Relaxed point defects in Lu6WO12 (R-3)

Each is one defect in a periodic cell, named by the atoms that it adds and removes. Nearby atoms may have rearranged, and its site needn't be the most stable one. Unless it was free, the lattice is the bulk crystal's, which may come from another functional.

V in place of one Lu atom (Lu23O48VW4, atomic moments summing to 1.9 μB), loosely relaxed in HSE06:
76
Lattice="-4.8004 -8.3146 0 4.8004 -8.3146 0 0 -5.543 12.1566" pbc="T T T"
W -4.794 -8.321 0.009
Lu 0.821 -13.216 0.233
Lu -2.251 -10.749 0.224
Lu 1.393 -9.319 0.228
O -1.213 -12.656 0.621
O 1.959 -11.353 0.608
O -0.782 -9.241 0.603
O 0.529 -1.541 1.045
O 3.192 -8.027 1.057
O -3.792 -7.103 1.105
O -1.008 -6.791 1.976
O 1.589 -5.829 2.01
O -0.583 -4.028 2.021
O 0.737 -12.951 2.475
O -2.006 -10.811 2.45
O 1.181 -9.51 2.46
Lu 2.213 -11.426 2.838
Lu -1.456 -12.849 2.862
Lu -0.859 -8.969 2.859
W -0.03 -5.557 3.037
Lu 2.53 -7.983 3.234
Lu -3.985 -10.424 3.279
Lu 1.294 -14.849 3.353
O 3.572 -9.905 3.641
O -2.845 -8.542 3.691
O -0.862 -14.758 3.791
O 0.573 -7.055 4.085
O -1.627 -5.336 4.097
O 1.037 -4.305 4.072
O -1.027 -12.081 4.941
O 1.623 -11.412 5.067
O -0.494 -9.414 5.108
O -4.022 -10.19 5.501
O 2.84 -8.112 5.488
O 1.015 -15.047 5.599
V -0.916 -14.901 5.852
Lu 3.387 -10.156 5.889
Lu -2.56 -8.671 5.911
W -0.006 -11.082 6.092
Lu 2.48 -13.51 6.309
Lu -3.347 -12.125 6.263
Lu 0.791 -7.702 6.258
O -2.559 -14.135 6.578
O 4.05 -12.085 6.655
O -1.241 -7.093 6.659
O -1.604 -10.757 7.118
O 1.101 -9.792 7.1
O 0.549 -12.486 7.204
O -0.559 -15.261 7.919
O -1.022 -17.936 8.079
O 1.641 -16.947 8.126
O 2.809 -13.6 8.528
O -3.555 -12.329 8.476
O 0.779 -7.35 8.475
Lu -2.476 -14.226 8.838
Lu 4.007 -11.765 8.903
Lu -1.39 -7.306 8.895
W -0.001 -16.641 9.097
Lu -2.254 -10.748 9.323
Lu 1.416 -9.303 9.312
Lu 0.872 -13.133 9.375
O -1.195 -12.694 9.707
O 2.019 -11.32 9.737
O -0.761 -9.242 9.709
O 0.532 -18.191 10.146
O -1.606 -16.317 10.126
O 0.98 -15.374 10.144
O -0.536 -20.643 11.138
O 3.725 -15.089 11.127
O -3.222 -14.14 11.117
O 0.78 -12.917 11.582
O -1.991 -10.841 11.558
O 1.204 -9.494 11.566
Lu -1.397 -12.868 11.929
Lu -0.844 -8.977 11.941
Lu 2.253 -11.404 11.963

V in place of one Lu atom (Lu23O48VW4, charge -1, atomic moments summing to 2.9 μB), loosely relaxed in HSE06:
76
Lattice="-4.8004 -8.3146 0 4.8004 -8.3146 0 0 -5.543 12.1566" pbc="T T T"
W -4.796 -8.32 0.021
Lu 0.823 -13.219 0.205
Lu -2.238 -10.752 0.183
Lu 1.406 -9.32 0.209
O -1.211 -12.661 0.611
O 1.956 -11.356 0.603
O -0.77 -9.244 0.596
O 0.547 -1.545 1.042
O 0.992 -15.409 1.122
O 3.196 -8.031 1.077
O -1.008 -6.784 1.964
O 1.591 -5.833 2.012
O -0.585 -4.029 2.016
O -1.993 -10.81 2.444
O 0.732 -12.949 2.478
O 1.187 -9.505 2.462
Lu 2.213 -11.426 2.837
Lu -1.453 -12.846 2.858
Lu -0.855 -8.964 2.853
W -0.032 -5.56 3.033
Lu -3.973 -10.425 3.272
Lu 2.533 -7.982 3.269
Lu 1.283 -14.845 3.373
O 3.583 -9.904 3.629
O -2.848 -8.541 3.674
O -0.87 -14.737 3.847
O 0.548 -7.061 4.076
O -1.633 -5.327 4.09
O 1.031 -4.308 4.066
O -1.029 -12.091 4.939
O 1.626 -11.393 5.057
O -0.512 -9.43 5.098
O -4.015 -10.193 5.496
O 2.811 -8.123 5.498
O 1.04 -15.065 5.61
V -0.898 -14.854 5.924
Lu 3.394 -10.139 5.892
Lu -2.565 -8.665 5.926
W -0.008 -11.081 6.088
Lu 2.495 -13.503 6.319
Lu -3.349 -12.135 6.273
Lu 0.79 -7.695 6.269
O -2.628 -14.168 6.542
O 4.054 -12.073 6.657
O -1.248 -7.085 6.652
O -1.594 -10.798 7.12
O 1.069 -9.798 7.11
O 0.574 -12.494 7.181
O -0.571 -15.136 7.91
O -1.059 -17.932 8.093
O 1.719 -17.007 8.135
O 2.825 -13.591 8.528
O -3.548 -12.337 8.47
O 0.753 -7.35 8.472
Lu -2.461 -14.262 8.843
Lu 4.025 -11.742 8.919
Lu -1.42 -7.315 8.904
W 0.014 -16.652 9.085
Lu 0.86 -13.159 9.347
Lu -2.263 -10.733 9.318
Lu 1.434 -9.29 9.314
O -1.199 -12.695 9.714
O 2.015 -11.325 9.737
O -0.751 -9.241 9.734
O 0.542 -18.277 10.144
O -1.693 -16.252 10.094
O 1.042 -15.354 10.105
O -0.558 -20.661 11.146
O 3.727 -15.095 11.147
O -3.228 -14.11 11.129
O 0.785 -12.925 11.575
O -1.978 -10.844 11.573
O 1.205 -9.505 11.582
Lu -1.39 -12.87 11.913
Lu -0.839 -8.981 11.94
Lu 2.249 -11.41 11.951

V in place of one Lu atom (Lu23O48VW4, charge -2, atomic moments summing to 3.9 μB), loosely relaxed in HSE06:
76
Lattice="-4.8004 -8.3146 0 4.8004 -8.3146 0 0 -5.543 12.1566" pbc="T T T"
W -4.789 -8.316 0.003
Lu 0.822 -13.209 0.201
Lu -2.226 -10.745 0.184
Lu 1.409 -9.323 0.211
O -1.208 -12.648 0.582
O 1.957 -11.357 0.584
O -0.761 -9.24 0.58
O 0.574 -1.525 1.024
O 0.976 -15.395 1.099
O 3.209 -8.062 1.056
O -1.089 -6.817 1.995
O 1.68 -5.888 2.015
O -0.568 -3.924 2.029
O 0.72 -12.943 2.445
O -1.982 -10.804 2.428
O 1.197 -9.515 2.438
Lu 2.239 -11.451 2.842
Lu -1.47 -12.85 2.853
Lu -0.836 -8.933 2.86
W -0.02 -5.551 3.023
Lu -3.981 -10.451 3.247
Lu 2.519 -7.955 3.238
Lu 1.334 -14.83 3.338
O 3.586 -9.89 3.637
O -2.853 -8.544 3.674
O -0.848 -14.736 3.848
O 0.556 -7.152 4.041
O 1.11 -4.282 4.04
O -1.725 -5.252 4.057
O -1.005 -12.1 4.94
O 1.623 -11.355 5.054
O -0.53 -9.436 5.104
O -4.012 -10.194 5.49
O 2.824 -8.112 5.496
O 1.048 -15.061 5.606
V -0.89 -14.853 5.884
Lu 3.402 -10.128 5.871
Lu -2.574 -8.657 5.907
W -0.004 -11.075 6.084
Lu 0.792 -7.686 6.235
Lu 2.504 -13.5 6.279
Lu -3.346 -12.133 6.252
O -2.609 -14.156 6.541
O 4.056 -12.065 6.648
O -1.242 -7.081 6.637
O -1.593 -10.806 7.123
O 1.066 -9.779 7.107
O 0.594 -12.483 7.177
O -0.548 -15.094 7.937
O -1.064 -17.916 8.08
O 1.719 -16.998 8.121
O 2.834 -13.592 8.519
O -3.553 -12.331 8.463
O 0.761 -7.339 8.46
Lu -2.453 -14.253 8.843
Lu 4.015 -11.739 8.906
Lu -1.412 -7.314 8.889
W 0.018 -16.644 9.078
Lu 0.86 -13.174 9.333
Lu -2.259 -10.736 9.317
Lu 1.432 -9.285 9.304
O -1.193 -12.681 9.713
O 2.005 -11.321 9.72
O -0.748 -9.24 9.724
O 0.546 -18.275 10.13
O -1.689 -16.245 10.085
O 1.062 -15.357 10.106
O -0.567 -20.661 11.127
O 3.751 -15.1 11.125
O -3.215 -14.092 11.118
O 0.789 -12.925 11.566
O -1.972 -10.835 11.573
O 1.211 -9.5 11.572
Lu -1.379 -12.856 11.935
Lu 2.245 -11.405 11.959
Lu -0.83 -8.979 11.958

Zr in place of one Lu atom (Lu23O48W4Zr, atomic moments summing to 1 μB), loosely relaxed in r2SCAN:
76
Lattice="-4.8004 -8.3146 0 4.8004 -8.3146 0 0 -5.543 12.1566" pbc="T T T"
Lu 0.835 -13.199 0.222
Lu -2.25 -10.746 0.216
Lu 1.401 -9.307 0.216
O -1.208 -12.654 0.591
O 1.973 -11.34 0.594
O -0.774 -9.244 0.595
O 3.197 -8.014 1.049
O 0.538 -1.531 1.044
O -3.761 -7.077 1.068
O -1.045 -6.784 1.986
O 1.615 -5.831 2.002
O -0.561 -4.014 1.998
O 1.205 -9.498 2.447
O 0.762 -12.933 2.453
O -1.991 -10.827 2.457
Lu -1.417 -12.847 2.842
Lu 2.231 -11.414 2.845
Lu -0.839 -8.976 2.853
W -0.003 -5.542 3.035
Lu 2.549 -7.973 3.235
Lu 1.415 -14.852 3.265
Lu -3.982 -10.416 3.267
O 3.573 -9.877 3.637
O -2.837 -8.558 3.647
O -0.776 -14.775 3.697
O 0.58 -7.07 4.075
O -1.603 -5.309 4.086
O 1.019 -4.3 4.085
O -0.552 -9.494 5.046
O -1.122 -12.486 5.082
O 1.671 -11.452 5.068
O 1.122 -15.054 5.523
O -4.046 -10.163 5.477
O 2.912 -7.981 5.498
Zr -0.832 -14.498 5.838
Lu 3.361 -10.095 5.881
Lu -2.524 -8.703 5.881
W 0.011 -11.097 6.082
Lu 2.527 -13.494 6.295
Lu -3.367 -12.081 6.287
Lu 0.827 -7.684 6.276
O -1.217 -7.11 6.649
O -2.741 -14.13 6.66
O 4.038 -12.019 6.676
O 0.511 -12.748 7.094
O -1.67 -10.754 7.075
O 1.158 -9.786 7.065
O -0.566 -15.149 7.981
O -1.032 -17.886 8.078
O 1.608 -16.903 8.082
O 2.833 -13.597 8.526
O -3.582 -12.305 8.521
O 0.767 -7.366 8.504
Lu -2.523 -14.216 8.901
Lu 3.979 -11.752 8.894
Lu -1.401 -7.31 8.877
W 0.004 -16.635 9.108
Lu 0.846 -13.176 9.311
Lu -2.237 -10.76 9.301
Lu 1.41 -9.31 9.293
O -1.201 -12.676 9.704
O 1.986 -11.334 9.704
O -0.769 -9.242 9.694
O -1.613 -16.303 10.132
O 1.017 -15.366 10.15
O 0.548 -18.154 10.155
O -0.54 -20.628 11.119
O 3.739 -15.084 11.107
O -3.202 -14.141 11.116
O 0.775 -12.916 11.568
O -1.981 -10.831 11.552
O 1.207 -9.496 11.555
Lu -1.396 -12.86 11.93
Lu 2.249 -11.407 11.93
Lu -0.84 -8.972 11.923
W -4.8 -13.855 12.154

Zr in place of one Lu atom (Lu47O96W8Zr, charge +1), relaxed in r2SCAN:
152
Lattice="9.6008 -5.543 -6.0783 -9.6008 -5.543 -6.0783 0 11.0861 -6.0783" pbc="T T T"
Lu 0.826 -2.114 -14.969
Lu -2.249 0.335 -15.004
Lu 1.431 1.775 -14.977
O -1.218 -1.565 -14.589
O 1.978 -0.247 -14.575
O -0.773 1.85 -14.514
O 1.053 -4.303 -14.147
O -4.225 1.232 -14.144
O 3.187 3.03 -14.14
O -3.195 -3.068 -13.203
O 4.256 -1.246 -13.2
O -1.045 4.186 -13.154
O 0.761 -1.846 -12.742
O -1.892 0.313 -12.715
O 1.122 1.583 -12.695
Lu -1.411 -1.785 -12.369
Lu 2.258 -0.37 -12.36
Zr -0.84 2.095 -12.396
W 0.012 5.536 -12.139
Lu 0.833 -7.664 -11.937
Lu -2.247 -5.215 -11.941
Lu 1.414 -3.775 -11.937
Lu -3.963 0.643 -11.939
Lu 5.628 0.656 -11.94
Lu -7.046 3.112 -11.928
Lu 2.55 3.109 -11.929
Lu -3.385 4.546 -11.939
Lu 6.216 4.544 -11.938
O -1.208 -7.131 -11.559
O 1.976 -5.809 -11.56
O -0.771 -3.704 -11.569
O -5.987 1.198 -11.568
O 3.573 1.188 -11.582
O -2.731 2.508 -11.592
O 6.776 2.51 -11.565
O -5.557 4.605 -11.561
O 4.032 4.602 -11.564
O 1.047 -9.852 -11.091
O -4.252 -4.304 -11.114
O 3.198 -2.478 -11.119
O -3.73 -1.522 -11.128
O 5.854 -1.537 -11.111
O -9.056 4.011 -11.104
O 0.525 3.972 -11.108
O -1.604 5.831 -11.123
O 8.002 5.841 -11.102
O -0.553 1.49 -10.258
O 4.249 -6.796 -10.156
O -1.05 -1.252 -10.168
O -7.992 -0.289 -10.158
O 1.606 -0.306 -10.159
O 9.058 1.537 -10.156
O -5.862 7.066 -10.159
O 3.758 7.073 -10.159
O -3.181 -8.62 -10.148
O 0.757 -7.4 -9.699
O -1.972 -5.298 -9.704
O 1.21 -3.97 -9.708
O -4.021 0.943 -9.731
O 5.563 0.932 -9.714
O -6.784 3.031 -9.702
O 2.831 3.03 -9.709
O -3.585 4.326 -9.718
O 6.016 4.356 -9.708
Lu -1.416 -7.319 -9.336
Lu 2.243 -5.889 -9.337
Lu -0.832 -3.437 -9.346
Lu -6.206 0.999 -9.335
Lu 3.389 0.993 -9.343
Lu -2.527 2.422 -9.324
Lu 7.051 2.43 -9.337
Lu -5.627 4.877 -9.331
Lu 3.975 4.885 -9.334
W -4.794 -8.314 -9.116
W -9.598 -0.002 -9.115
W 0.004 -0.016 -9.127
W -4.799 8.302 -9.118
Lu -3.965 -4.883 -8.898
Lu 5.636 -4.891 -8.898
Lu -7.045 -2.433 -8.895
Lu 2.559 -2.447 -8.901
Lu -3.387 -0.992 -8.904
Lu 6.215 -0.997 -8.9
Lu 0.85 3.447 -8.886
Lu -2.247 5.868 -8.897
Lu 1.418 7.321 -8.878
O -6.006 -4.356 -8.524
O 3.589 -4.368 -8.524
O -2.821 -3.026 -8.531
O 6.78 -3.033 -8.527
O -5.559 -0.929 -8.529
O 4.032 -0.934 -8.528
O -1.198 3.952 -8.527
O 1.987 5.29 -8.52
O -0.763 7.371 -8.526
O -3.742 -7.079 -8.066
O 5.846 -7.087 -8.068
O -9.054 -1.534 -8.07
O 0.535 -1.54 -8.078
O -1.595 0.316 -8.096
O 7.999 0.293 -8.075
O 1.028 1.25 -8.097
O -4.255 6.766 -8.078
O 3.213 8.599 -8.066
O -0.558 -4.084 -7.151
O 1.595 -5.866 -7.113
O -7.996 -5.84 -7.116
O 9.063 -4.016 -7.121
O -5.848 1.527 -7.124
O 3.746 1.536 -7.13
O -3.193 2.472 -7.125
O 4.267 4.311 -7.121
O -1.053 9.844 -7.119
O -4.028 -4.62 -6.668
O 5.57 -4.615 -6.669
O -6.774 -2.521 -6.669
O 2.824 -2.524 -6.669
O -3.585 -1.189 -6.675
O 6.011 -1.195 -6.672
O 0.777 3.71 -6.664
O -1.982 5.793 -6.673
O 1.215 7.126 -6.661
Lu -6.209 -4.554 -6.297
Lu 3.402 -4.556 -6.3
Lu -2.553 -3.113 -6.303
Lu 7.052 -3.111 -6.299
Lu -5.63 -0.665 -6.297
Lu 3.972 -0.661 -6.305
Lu -1.407 3.763 -6.294
Lu 2.26 5.211 -6.287
Lu -0.835 7.646 -6.295
W -4.794 2.763 -6.078
W 4.803 2.767 -6.083
W 0.004 11.08 -6.08
Lu -2.242 0.333 -5.861
Lu 1.414 1.781 -5.859
Lu 0.847 -2.1 -5.848
O -1.201 -1.596 -5.495
O 1.98 -0.255 -5.492
O -0.76 1.835 -5.489
O 1.046 -4.329 -5.024
O -4.253 1.231 -5.033
O 3.211 3.069 -5.034
O -3.203 -3.076 -4.086
O 4.265 -1.245 -4.084
O -1.047 4.303 -4.086
O 0.776 -1.846 -3.63
O -1.973 0.245 -3.634
O 1.216 1.584 -3.635
Lu -1.41 -1.789 -3.262
Lu 2.251 -0.331 -3.259
Lu -0.83 2.109 -3.261

Zr in place of one Lu atom (Lu23O48W4Zr, charge +1), loosely relaxed in HSE06:
76
Lattice="-4.8004 -8.3146 0 4.8004 -8.3146 0 0 -5.543 12.1566" pbc="T T T"
Lu 0.828 -13.201 0.218
Lu -2.249 -10.742 0.212
Lu 1.401 -9.312 0.211
O -1.211 -12.659 0.598
O 1.976 -11.341 0.595
O -0.775 -9.238 0.592
O 3.205 -8.015 1.047
O 0.538 -1.524 1.039
O -3.769 -7.083 1.067
O -1.039 -6.772 1.993
O 1.607 -5.84 2.021
O -0.548 -4.022 2.012
O 1.204 -9.492 2.443
O 0.761 -12.936 2.454
O -1.994 -10.825 2.451
Lu -1.415 -12.841 2.822
Lu 2.234 -11.412 2.815
Lu -0.842 -8.97 2.813
W -0.002 -5.545 3.041
Lu 2.546 -7.972 3.226
Lu 1.411 -14.85 3.258
Lu -3.979 -10.42 3.252
O 3.575 -9.882 3.648
O -0.789 -14.761 3.735
O -2.826 -8.554 3.661
O 0.562 -7.083 4.085
O -1.605 -5.296 4.09
O 1.03 -4.314 4.093
O 1.59 -11.4 5.042
O -0.563 -9.633 5.005
O -1.041 -12.441 5.085
O 1.108 -15.037 5.541
O -4.028 -10.169 5.486
O 2.905 -7.992 5.517
Zr -0.844 -14.534 5.841
Lu 3.408 -10.091 5.865
Lu -2.552 -8.674 5.871
W 0.011 -11.095 6.086
Lu 2.551 -13.518 6.296
Lu -3.391 -12.088 6.292
Lu 0.842 -7.646 6.286
O -2.718 -14.119 6.64
O -1.206 -7.132 6.634
O 4.026 -12.015 6.661
O 0.524 -12.642 7.114
O -1.595 -10.791 7.099
O 1.043 -9.858 7.102
O -0.554 -15.136 7.96
O -1.05 -17.868 8.064
O 1.602 -16.913 8.071
O 2.828 -13.6 8.508
O -3.581 -12.295 8.505
O 0.78 -7.378 8.486
Lu -2.523 -14.21 8.912
Lu 3.978 -11.75 8.902
Lu -1.399 -7.312 8.886
W 0.002 -16.636 9.098
Lu 0.852 -13.176 9.339
Lu -2.24 -10.761 9.33
Lu 1.408 -9.306 9.34
O -1.197 -12.677 9.702
O 1.993 -11.332 9.71
O -0.771 -9.238 9.7
O 0.534 -18.144 10.137
O -1.601 -16.293 10.117
O 1.012 -15.376 10.129
O -0.537 -20.635 11.123
O 3.748 -15.079 11.108
O -3.207 -14.139 11.12
O -1.989 -10.83 11.549
O 0.78 -12.922 11.563
O 1.209 -9.49 11.555
Lu -1.395 -12.853 11.932
Lu 2.25 -11.411 11.94
Lu -0.84 -8.973 11.934
W -4.8 -13.855 12.153

Zr in place of one Lu atom (Lu23O48W4Zr, atomic moments summing to 1 μB), loosely relaxed in HSE06:
76
Lattice="-4.8004 -8.3146 0 4.8004 -8.3146 0 0 -5.543 12.1566" pbc="T T T"
W 4.8 -8.312 -0.001
Lu 0.831 -13.196 0.218
Lu -2.247 -10.745 0.217
Lu 1.395 -9.305 0.219
O -1.209 -12.657 0.591
O 1.976 -11.336 0.594
O -0.776 -9.242 0.596
O 0.537 -1.523 1.043
O 3.207 -8.016 1.051
O -3.765 -7.079 1.06
O -1.041 -6.784 1.995
O 1.604 -5.816 2.003
O -0.566 -4.02 1.998
O 0.763 -12.936 2.448
O 1.212 -9.489 2.448
O -1.995 -10.828 2.457
Lu -1.414 -12.843 2.839
Lu 2.227 -11.415 2.83
Lu -0.835 -8.981 2.854
W -0.005 -5.542 3.034
Lu 1.405 -14.855 3.264
Lu -3.983 -10.411 3.271
Lu 2.562 -7.975 3.252
O -2.831 -8.557 3.648
O -0.781 -14.762 3.717
O 3.568 -9.892 3.654
O 0.588 -7.052 4.072
O -1.607 -5.305 4.08
O 1.006 -4.295 4.08
O -1.118 -12.481 5.075
O 1.617 -11.448 5.063
O -0.524 -9.456 5.06
O 1.117 -15.056 5.519
O -4.033 -10.163 5.489
O 2.912 -7.979 5.508
Zr -0.821 -14.482 5.85
Lu 3.369 -10.084 5.889
Lu -2.528 -8.685 5.874
W 0.007 -11.101 6.079
Lu 2.525 -13.507 6.296
Lu -3.379 -12.09 6.279
Lu 0.821 -7.693 6.269
O -2.717 -14.122 6.654
O 4.023 -12.018 6.666
O -1.218 -7.109 6.657
O 0.475 -12.798 7.076
O -1.626 -10.769 7.074
O 1.151 -9.806 7.079
O -0.566 -15.168 7.975
O -1.024 -17.89 8.085
O 1.611 -16.911 8.087
O 2.826 -13.598 8.523
O -3.579 -12.293 8.508
O 0.773 -7.37 8.497
Lu -2.532 -14.212 8.894
Lu 3.98 -11.757 8.891
Lu -1.391 -7.308 8.879
W 0.006 -16.634 9.104
Lu 0.843 -13.17 9.309
Lu -2.236 -10.757 9.313
Lu 1.409 -9.309 9.297
O -1.205 -12.682 9.704
O 1.989 -11.333 9.705
O -0.77 -9.24 9.695
O -1.601 -16.309 10.128
O 1.012 -15.368 10.139
O 0.551 -18.15 10.15
O -0.541 -20.636 11.123
O 3.746 -15.082 11.113
O -3.209 -14.141 11.121
O -1.987 -10.834 11.548
O 1.209 -9.487 11.55
O 0.778 -12.919 11.563
Lu -1.392 -12.859 11.932
Lu 2.241 -11.402 11.932
Lu -0.839 -8.978 11.924
